Relaxed structures: GaSb/In0.1875Al0.8125As on In0.625Al0.375As(001)

Each layer is strained to the substrate's lattice, and an alloy is one quasirandom cell.

A superlattice of the two layers (Al20As24Ga24In4Sb24), relaxed in r2SCAN:
96
Lattice="8.3835 0 0 0 8.3835 0 0 0 35.4624" pbc="T T T"
Ga 0 0 0.745
Ga 4.192 0 0.744
Ga 0 4.192 0.751
Ga 4.192 4.192 0.78
Sb 2.096 0 2.317
Sb 6.288 0 2.317
Sb 2.089 4.192 2.332
Sb 6.295 4.192 2.332
Ga 2.094 2.093 3.889
Ga 6.29 2.093 3.888
Ga 2.094 6.291 3.889
Ga 6.29 6.291 3.889
Sb 0 2.093 5.459
Sb 4.192 2.095 5.455
Sb 0 6.29 5.459
Sb 4.192 6.288 5.455
Ga 0 0 7.027
Ga 4.192 0 7.024
Ga 0 4.192 7.025
Ga 4.192 4.192 7.024
Sb 2.095 0 8.593
Sb 6.289 0 8.593
Sb 2.096 4.192 8.597
Sb 6.288 4.192 8.597
Ga 2.094 2.093 10.165
Ga 6.289 2.093 10.165
Ga 2.094 6.29 10.165
Ga 6.289 6.29 10.165
Sb 0 2.095 11.74
Sb 4.192 2.086 11.73
Sb 0 6.288 11.74
Sb 4.192 6.297 11.73
Ga 0 0 13.314
Ga 4.192 0 13.319
Ga 0 4.192 13.311
Ga 4.192 4.192 13.279
Sb 2.093 0 14.89
Sb 6.29 0 14.89
Sb 2.113 4.192 14.859
Sb 6.271 4.192 14.859
Ga 2.11 2.109 16.445
Ga 6.273 2.109 16.445
Ga 2.11 6.275 16.445
Ga 6.273 6.275 16.445
Sb 4.192 2.093 18.036
Sb 0 2.187 17.982
Sb 0 6.197 17.982
Sb 4.192 6.29 18.036
Al 4.192 0 19.642
Al 4.192 4.192 19.631
In 0 0 19.659
Al 0 4.192 19.681
As 2.122 4.192 21.025
As 6.261 4.192 21.025
As 2.21 0 21.104
As 6.173 0 21.104
Al 2.148 2.108 22.41
Al 6.235 2.108 22.41
Al 2.148 6.275 22.41
Al 6.235 6.275 22.41
As 0 2.095 23.639
As 0 6.288 23.639
As 4.192 2.107 23.847
As 4.192 6.277 23.847
In 0 0 25.21
Al 4.192 0 25.22
In 0 4.192 25.209
Al 4.192 4.192 25.213
As 2.194 0 26.685
As 6.189 0 26.685
As 2.207 4.192 26.662
As 6.176 4.192 26.662
Al 2.146 2.11 28.011
Al 6.238 2.11 28.011
Al 2.146 6.274 28.011
Al 6.238 6.274 28.011
As 0 2.191 29.27
As 0 6.192 29.27
As 4.192 2.095 29.433
As 4.192 6.289 29.433
In 0 0 30.738
Al 0 4.192 30.725
Al 4.192 0 30.789
Al 4.192 4.192 30.782
As 2.083 4.192 32.117
As 6.3 4.192 32.117
As 2.183 0 32.214
As 6.201 0 32.214
Al 2.105 2.116 33.505
Al 6.279 2.116 33.505
Al 2.105 6.267 33.505
Al 6.279 6.267 33.505
As 0 2.098 34.836
As 0 6.285 34.836
As 4.192 2.118 34.858
As 4.192 6.266 34.858
